Relaxed structures: P4/nmm NaMgAs(001) on P-4m2 AlInP2(100) [zincblende (110)]

6 cells of NaMgAs(001) on 5 of AlInP2(100), with [120] along [02-1]; the film is strained by +2.4% and −2.9% in the plane and +0.4% along its normal. The learned potential PET-MAD placed the film on the substrate, for up to three pairs of terminations. DFT then relaxed up to 6 Å on each side of the interface, with the rest of the substrate held and the rest of the film rigid, and the same atoms of each slab alone.

The interface (25 Al, 36 As, 25 In, 36 Mg, 36 Na and 50 P atoms), relaxed in r2SCAN+rVV10:
208
Lattice="-7.9992 5.688 0 -3.9996 -11.3759 0 0 0 53.76" pbc="T T F"
P -4.002 -9.929 6.971
P -8.002 -4.241 6.971
P -4.002 -4.241 6.971
P -8.002 1.447 6.971
P -4.002 1.447 6.971
Al -6.002 -8.902 7.646
Al -10.001 -3.214 7.646
Al -6.002 -3.214 7.646
Al -2.002 -3.214 7.646
Al -6.002 2.474 7.646
In -3.998 -11.355 9.096
In -7.998 -5.667 9.096
In -3.998 -5.667 9.096
In -7.998 0.021 9.096
In -3.998 0.021 9.096
P -5.999 -7.213 9.264
P -9.999 -1.525 9.264
P -5.999 -1.525 9.264
P -2 -1.525 9.264
P -5.999 4.163 9.264
P -3.999 -9.85 11.183
Al -5.998 -8.547 11.241
P -7.998 -4.162 11.183
P -3.999 -4.162 11.183
Al -9.998 -2.859 11.241
Al -5.998 -2.859 11.241
Al -1.998 -2.859 11.241
P -7.998 1.526 11.183
P -3.999 1.526 11.183
Al -5.998 2.829 11.241
P -5.999 -7.238 13.212
In -7.999 -5.688 13.212
In -4 -5.688 13.212
P -9.999 -1.55 13.212
P -5.999 -1.55 13.212
P -2 -1.55 13.212
In -7.999 0 13.212
In -4 0 13.212
In 0 0 13.212
P -5.999 4.138 13.212
P -4 -9.826 15.212
Al -5.999 -8.532 15.212
P -7.999 -4.138 15.212
P -4 -4.138 15.212
Al -9.999 -2.844 15.212
Al -5.999 -2.844 15.212
Al -2 -2.844 15.212
P -7.999 1.55 15.212
P -4 1.55 15.212
Al -5.999 2.844 15.212
P -5.999 -7.238 17.212
In -7.999 -5.688 17.212
In -4 -5.688 17.212
P -9.999 -1.55 17.212
P -5.999 -1.55 17.212
P -2 -1.55 17.212
In -7.999 0 17.212
In -4 0 17.212
In 0 0 17.212
P -5.999 4.138 17.212
P -4 -9.826 19.212
Al -5.999 -8.532 19.212
P -7.999 -4.138 19.212
P -4 -4.138 19.212
Al -9.999 -2.844 19.212
Al -5.999 -2.844 19.212
Al -2 -2.844 19.212
P -7.999 1.55 19.212
P -4 1.55 19.212
Al -5.999 2.844 19.212
P -6.013 -7.27 21.225
In -8.012 -5.711 21.197
In -4.003 -5.718 21.162
P -2.007 -1.559 21.211
P -9.973 -1.536 21.19
P -5.992 -1.503 21.162
P -5.994 4.085 21.229
In -7.992 5.645 21.173
In -3.984 0.048 21.308
In -7.989 0.056 21.26
P -3.974 -4.079 23.135
Al -5.982 -2.797 23.138
P -4.016 -9.818 23.153
P -7.989 -4.101 23.184
Al -10.027 -2.848 23.175
Al -6.056 -8.571 23.252
Al -1.974 -2.779 23.267
Al -5.929 2.843 23.293
P -4.005 1.451 23.448
P -7.988 1.552 23.373
In -4.014 -6.028 24.62
In -7.976 5.39 24.8
In -7.888 -5.925 24.888
In -8.04 -0.498 24.919
P -5.963 -1.75 25.195
P -5.948 -7.401 25.292
P -10.111 -1.787 25.274
P -1.995 -1.633 25.318
P -5.933 4.072 25.318
In -4.09 -0.121 25.622
Na -8.168 2.288 27.017
Na -7.765 -8.168 27.507
Na -9.828 -4.277 27.561
Na -5.672 -2.909 27.63
Na -3.619 -6.584 27.738
Na -1.555 -0.583 27.874
As -4.554 0.311 28.401
As -6.75 -5.448 28.63
As -4.621 -9.243 28.722
As -2.701 -3.586 28.657
As -8.719 -1.661 28.664
As -6.742 4.143 28.766
Mg -6.72 -0.68 30.006
Mg -3.67 -1.658 30.13
Mg -5.707 2.186 30.113
Mg -5.708 -7.334 30.201
Mg -8.709 -6.351 30.21
Mg -4.682 -4.494 30.199
Mg -7.696 -3.526 30.215
Mg -9.667 0.246 30.205
Mg -2.652 1.232 30.165
Mg -8.688 3.077 30.246
Mg -10.662 -2.595 30.28
Mg -11.676 -5.41 30.358
As -7.718 -8.312 31.708
As -5.667 -2.512 31.658
As -7.609 1.163 31.708
As -3.725 -6.373 31.771
As -9.641 -4.474 31.835
As -1.762 -0.697 31.753
Na -4.685 -9.223 32.792
Na -6.685 -5.431 32.792
Na -2.686 -3.535 32.792
Na -8.685 -1.639 32.792
Na -4.685 0.257 32.792
Na -6.685 4.049 32.792
Na -7.684 -8.274 34.705
Na -3.685 -6.378 34.705
Na -9.684 -4.482 34.705
Na -5.685 -2.586 34.705
Na -1.685 -0.69 34.705
Na -7.684 1.206 34.705
As -4.685 -9.223 35.756
As -6.685 -5.431 35.756
As -2.685 -3.535 35.756
As -8.685 -1.639 35.756
As -4.685 0.257 35.756
As -6.685 4.049 35.756
Mg -5.685 -7.325 37.311
Mg -8.684 -6.378 37.298
Mg -11.684 -5.43 37.311
Mg -4.684 -4.482 37.298
Mg -7.684 -3.534 37.311
Mg -10.684 -2.586 37.298
Mg -3.685 -1.637 37.311
Mg -6.684 -0.69 37.298
Mg -9.684 0.259 37.311
Mg -2.685 1.206 37.298
Mg -5.685 2.155 37.311
Mg -8.684 3.102 37.298
As -7.685 -8.275 38.852
As -3.686 -6.379 38.852
As -9.685 -4.483 38.852
As -5.685 -2.587 38.852
As -1.686 -0.691 38.852
As -7.685 1.205 38.852
Na -4.685 -9.223 39.902
Na -6.685 -5.431 39.902
Na -2.686 -3.535 39.902
Na -8.685 -1.639 39.902
Na -4.685 0.257 39.902
Na -6.685 4.049 39.902
Na -7.684 -8.274 41.816
Na -3.685 -6.378 41.816
Na -9.684 -4.482 41.816
Na -5.685 -2.586 41.816
Na -1.685 -0.69 41.816
Na -7.684 1.206 41.816
As -4.695 -9.221 42.829
As -6.695 -5.429 42.829
As -2.695 -3.533 42.829
As -8.694 -1.637 42.829
As -4.695 0.259 42.829
As -6.695 4.051 42.829
Mg -5.699 -7.326 44.375
Mg -8.695 -6.376 44.357
Mg -11.698 -5.43 44.375
Mg -4.696 -4.48 44.357
Mg -7.699 -3.534 44.375
Mg -10.695 -2.584 44.357
Mg -3.699 -1.638 44.375
Mg -6.696 -0.688 44.357
Mg -9.698 0.258 44.375
Mg -2.696 1.208 44.357
Mg -5.699 2.154 44.375
Mg -8.695 3.104 44.357
As -7.699 -8.272 45.929
As -3.699 -6.376 45.929
As -9.699 -4.48 45.929
As -5.699 -2.584 45.929
As -1.7 -0.688 45.929
As -7.699 1.208 45.929
Na -4.694 -9.217 46.853
Na -6.694 -5.425 46.853
Na -2.694 -3.529 46.853
Na -8.694 -1.633 46.853
Na -4.694 0.263 46.853
Na -6.694 4.055 46.853

The strained slab of P4/nmm NaMgAs(001) alone (36 As, 36 Mg and 36 Na atoms), relaxed in r2SCAN+rVV10:
108
Lattice="-7.9992 5.688 0 -3.9996 -11.3759 0 0 0 33.6" pbc="T T F"
Na -7.668 -8.292 7.192
Na -3.669 -6.396 7.192
Na -9.668 -4.5 7.192
Na -5.668 -2.604 7.192
Na -1.669 -0.708 7.192
Na -7.668 1.188 7.192
As -4.67 -9.242 8.13
As -6.67 -5.45 8.13
As -2.67 -3.554 8.13
As -8.67 -1.658 8.13
As -4.67 0.238 8.13
As -6.67 4.03 8.13
Mg -5.67 -7.346 9.712
Mg -8.67 -6.398 9.69
Mg -11.669 -5.45 9.712
Mg -4.67 -4.502 9.69
Mg -7.67 -3.554 9.712
Mg -10.67 -2.606 9.69
Mg -3.67 -1.658 9.712
Mg -6.67 -0.71 9.69
Mg -9.67 0.238 9.712
Mg -2.67 1.186 9.69
Mg -5.67 2.134 9.712
Mg -8.67 3.082 9.69
As -7.67 -8.294 11.242
As -3.67 -6.398 11.242
As -9.67 -4.502 11.242
As -5.67 -2.606 11.242
As -1.67 -0.71 11.242
As -7.67 1.186 11.242
Na -4.668 -9.243 12.283
Na -6.668 -5.451 12.283
Na -2.669 -3.555 12.283
Na -8.668 -1.659 12.283
Na -4.668 0.237 12.283
Na -6.668 4.029 12.283
Na -7.668 -8.295 14.196
Na -3.668 -6.399 14.196
Na -9.667 -4.503 14.196
Na -5.668 -2.607 14.196
Na -1.668 -0.711 14.196
Na -7.668 1.185 14.196
As -4.668 -9.243 15.247
As -6.668 -5.452 15.247
As -2.668 -3.556 15.247
As -8.668 -1.66 15.247
As -4.668 0.237 15.247
As -6.668 4.028 15.247
Mg -5.668 -7.346 16.802
Mg -8.667 -6.399 16.789
Mg -11.667 -5.45 16.802
Mg -4.668 -4.503 16.789
Mg -7.668 -3.554 16.802
Mg -10.667 -2.607 16.789
Mg -3.668 -1.658 16.802
Mg -6.667 -0.711 16.789
Mg -9.667 0.238 16.802
Mg -2.668 1.185 16.789
Mg -5.668 2.134 16.802
Mg -8.667 3.081 16.789
As -7.668 -8.296 18.343
As -3.669 -6.4 18.343
As -9.668 -4.504 18.343
As -5.668 -2.608 18.343
As -1.669 -0.712 18.343
As -7.668 1.184 18.343
Na -4.668 -9.243 19.393
Na -6.668 -5.451 19.393
Na -2.669 -3.555 19.393
Na -8.668 -1.659 19.393
Na -4.668 0.237 19.393
Na -6.668 4.029 19.393
Na -7.668 -8.295 21.306
Na -3.668 -6.399 21.306
Na -9.667 -4.503 21.306
Na -5.668 -2.607 21.306
Na -1.668 -0.711 21.306
Na -7.668 1.185 21.306
As -4.678 -9.241 22.32
As -6.678 -5.449 22.32
As -2.678 -3.553 22.32
As -8.677 -1.657 22.32
As -4.678 0.239 22.32
As -6.678 4.031 22.32
Mg -8.678 -6.397 23.848
Mg -4.679 -4.501 23.848
Mg -10.678 -2.605 23.848
Mg -6.679 -0.709 23.848
Mg -2.679 1.187 23.848
Mg -8.678 3.083 23.848
Mg -5.682 -7.346 23.866
Mg -11.681 -5.45 23.866
Mg -7.682 -3.554 23.866
Mg -3.682 -1.658 23.866
Mg -9.681 0.238 23.866
Mg -5.682 2.134 23.866
As -7.682 -8.293 25.42
As -3.682 -6.397 25.42
As -9.682 -4.501 25.42
As -5.682 -2.605 25.42
As -1.683 -0.709 25.42
As -7.682 1.187 25.42
Na -4.677 -9.238 26.344
Na -6.677 -5.446 26.344
Na -2.677 -3.55 26.344
Na -8.677 -1.654 26.344
Na -4.677 0.242 26.344
Na -6.677 4.034 26.344

The interface (25 Al, 36 As, 25 In, 36 Mg, 36 Na and 50 P atoms), relaxed in r2SCAN+rVV10:
208
Lattice="-7.9992 5.688 0 -3.9996 -11.3759 0 0 0 53.76" pbc="T T F"
P -6.004 -7.439 6.798
P -10.004 -1.751 6.798
P -6.004 -1.75 6.798
P -2.005 -1.751 6.798
P -6.004 3.937 6.798
In -8.005 -6.11 7.381
In -4.005 -6.11 7.381
In -8.005 -0.422 7.381
In -4.005 -0.422 7.381
In -8.005 5.266 7.381
P -4 -9.848 8.936
Al -5.999 -8.556 8.887
P -8 -4.16 8.936
P -4 -4.16 8.936
Al -9.998 -2.868 8.887
Al -5.999 -2.868 8.887
Al -1.999 -2.868 8.887
P -8 1.528 8.936
P -4 1.528 8.936
Al -5.999 2.82 8.887
P -5.998 -7.271 10.929
P -9.998 -1.583 10.929
P -5.998 -1.583 10.929
P -1.998 -1.583 10.929
P -5.998 4.105 10.929
In -7.997 -5.705 10.977
In -3.997 -5.706 10.977
In -7.997 -0.017 10.977
In -3.997 -0.018 10.977
In -7.997 5.67 10.977
P -4 -9.826 12.945
Al -5.999 -8.532 12.945
P -7.999 -4.138 12.945
P -4 -4.138 12.945
Al -9.999 -2.844 12.945
Al -5.999 -2.844 12.945
Al -2 -2.844 12.945
P -7.999 1.55 12.945
P -4 1.55 12.945
Al -5.999 2.844 12.945
P -5.999 -7.238 14.944
In -7.999 -5.688 14.944
In -4 -5.688 14.944
P -9.999 -1.55 14.944
P -5.999 -1.55 14.944
P -2 -1.55 14.944
In -7.999 0 14.944
In -4 0 14.944
In 0 0 14.944
P -5.999 4.138 14.944
P -4 -9.826 16.944
Al -5.999 -8.532 16.944
P -7.999 -4.138 16.944
P -4 -4.138 16.944
Al -9.999 -2.844 16.944
Al -5.999 -2.844 16.944
Al -2 -2.844 16.944
P -7.999 1.55 16.944
P -4 1.55 16.944
Al -5.999 2.844 16.944
P -5.999 -7.238 18.944
In -7.999 -5.688 18.944
In -4 -5.688 18.944
P -9.999 -1.55 18.944
P -5.999 -1.55 18.944
P -2 -1.55 18.944
In -7.999 0 18.944
In -4 0 18.944
In 0 0 18.944
P -5.999 4.138 18.944
Al -5.996 -8.544 20.925
Al -9.993 -2.86 20.929
Al -6.006 -2.868 20.912
Al -2 -2.858 20.911
Al -5.997 2.844 20.933
P -3.997 -9.846 20.977
P -8.001 -4.178 20.986
P -3.998 -4.168 20.983
P -7.996 1.539 20.962
P -3.998 1.534 20.972
P -5.984 -7.235 22.921
P -10.001 -1.545 22.923
P -6.028 -1.504 22.863
P -1.984 -1.528 22.887
P -5.998 4.161 22.939
In -4.005 -0.002 23.017
In -8.034 0.052 23.04
In -3.991 -11.328 23.061
In -7.974 -5.66 23.088
In -3.999 -5.659 23.076
Al -2.019 -3.283 24.417
Al -5.995 -8.911 24.545
Al -5.992 -3.18 24.469
Al -6.036 2.443 24.529
Al -9.965 -3.203 24.574
P -4.01 1.434 25.12
P -3.97 -9.928 25.236
P -7.956 -4.224 25.22
P -4.022 -4.211 25.206
P -8.04 1.429 25.222
Na -10.525 -6.016 27.606
Na -6.153 -4.553 27.672
Na -8.243 -0.451 27.651
Na -4.242 -8.188 27.82
Na -2.376 -2.531 27.831
Na -4.216 1.208 27.881
As -7.223 -7.251 28.801
As -9.322 -3.401 28.804
As -5.266 -1.559 28.806
As -7.27 2.284 28.827
As -3.256 -5.346 28.877
As -1.292 0.34 28.887
Mg -8.272 -5.33 30.335
Mg -7.279 -2.486 30.304
Mg -5.267 3.22 30.316
Mg -6.27 -9.125 30.435
Mg -5.269 -6.288 30.386
Mg -11.278 -4.38 30.395
Mg -4.288 -3.449 30.423
Mg -10.266 -1.536 30.439
Mg -3.273 -0.606 30.404
Mg -6.273 0.359 30.389
Mg -9.262 1.299 30.378
Mg -8.261 4.149 30.432
As -10.236 -6.275 31.938
As -6.306 -4.378 31.926
As -8.244 -0.601 31.942
As -4.292 1.313 31.937
As -4.274 -8.176 31.977
As -2.275 -2.502 31.964
Na -7.269 -7.229 32.988
Na -3.27 -5.333 32.988
Na -9.269 -3.437 32.988
Na -5.269 -1.541 32.988
Na -1.27 0.355 32.988
Na -7.269 2.251 32.988
Na -4.269 -8.177 34.901
Na -10.268 -6.28 34.901
Na -6.269 -4.385 34.901
Na -2.269 -2.488 34.901
Na -8.269 -0.592 34.901
Na -4.269 1.304 34.901
As -7.269 -7.229 35.952
As -3.269 -5.333 35.952
As -9.269 -3.437 35.952
As -5.269 -1.541 35.952
As -1.269 0.355 35.952
As -7.269 2.251 35.952
Mg -6.269 -9.124 37.507
Mg -5.268 -6.28 37.494
Mg -8.269 -5.332 37.507
Mg -11.268 -4.384 37.494
Mg -4.269 -3.436 37.507
Mg -7.268 -2.488 37.494
Mg -10.268 -1.54 37.507
Mg -3.269 -0.592 37.494
Mg -6.269 0.356 37.507
Mg -9.268 1.304 37.494
Mg -5.268 3.2 37.494
Mg -8.269 4.148 37.507
As -4.27 -8.177 39.048
As -10.269 -6.281 39.048
As -6.269 -4.385 39.048
As -2.27 -2.489 39.048
As -8.269 -0.593 39.048
As -4.27 1.303 39.048
Na -7.269 -7.229 40.098
Na -3.27 -5.333 40.098
Na -9.269 -3.437 40.098
Na -5.269 -1.541 40.098
Na -1.27 0.355 40.098
Na -7.269 2.251 40.098
Na -4.269 -8.177 42.011
Na -10.268 -6.28 42.011
Na -6.269 -4.385 42.011
Na -2.269 -2.488 42.011
Na -8.269 -0.592 42.011
Na -4.269 1.304 42.011
As -7.279 -7.227 43.025
As -3.279 -5.331 43.025
As -9.278 -3.435 43.025
As -5.279 -1.539 43.025
As -1.279 0.357 43.025
As -7.279 2.253 43.025
Mg -6.283 -9.124 44.571
Mg -5.28 -6.279 44.553
Mg -8.283 -5.332 44.571
Mg -11.279 -4.383 44.553
Mg -4.283 -3.436 44.571
Mg -7.28 -2.486 44.553
Mg -10.283 -1.54 44.571
Mg -3.28 -0.591 44.553
Mg -6.283 0.356 44.571
Mg -9.28 1.305 44.553
Mg -5.28 3.201 44.553
Mg -8.283 4.148 44.571
As -4.284 -8.174 46.125
As -10.283 -6.278 46.125
As -6.283 -4.382 46.125
As -2.284 -2.486 46.125
As -8.283 -0.59 46.125
As -4.284 1.306 46.125
Na -7.278 -7.224 47.049
Na -3.278 -5.328 47.049
Na -9.278 -3.432 47.049
Na -5.278 -1.536 47.049
Na -1.279 0.36 47.049
Na -7.278 2.256 47.049
